Relaxed surfaces of Pb2GaZr4N2 (P3m1)

Miller indices refer to the conventional cell with roughly a = 6.7 Å, c = 17.8 Å. A slab's termination, or an adsorbate's site, needn't be the most stable one. Unless it was free, the lattice is the bulk crystal's, which may come from another functional.

A (0001) slab (4 Ga, 8 N, 8 Pb and 16 Zr atoms), relaxed in r2SCAN with the first 12 atoms held:
36
Lattice="6.6128 0 0 -3.3064 5.7268 0 0 0 29.7813" pbc="T T F"
Zr 1.678 0.969 12.703
Zr 4.935 0.969 12.703
Zr 3.306 3.79 12.703
Zr 0 3.818 12.769
Pb 0 0 15.008
Ga 3.306 0.043 15.01
Ga 1.69 2.842 15.01
Ga 4.923 2.842 15.01
Zr 1.675 0.967 17.314
Zr 4.937 0.967 17.314
Zr 0 3.818 17.251
Zr 3.306 3.792 17.314
Pb 1.652 0.954 7.566
Pb 4.961 0.954 7.566
Pb 0 3.818 7.567
Pb 3.306 3.82 7.566
Zr 0 0 10.242
Zr -1.647 2.867 10.238
Zr 1.647 2.867 10.238
Zr 0 5.719 10.238
N 3.306 1.909 11.441
N 0 1.914 11.463
N -1.649 4.77 11.463
N 1.649 4.77 11.463
N 3.306 1.909 18.545
N 0 1.925 18.564
N -1.64 4.765 18.564
N 1.64 4.765 18.564
Zr 0 0 19.774
Zr 3.306 0.006 19.805
Zr 1.659 2.86 19.805
Zr 4.954 2.86 19.805
Ga 0 3.818 21.892
Pb 1.645 0.95 22.505
Pb 4.968 0.95 22.505
Pb 3.306 3.828 22.505
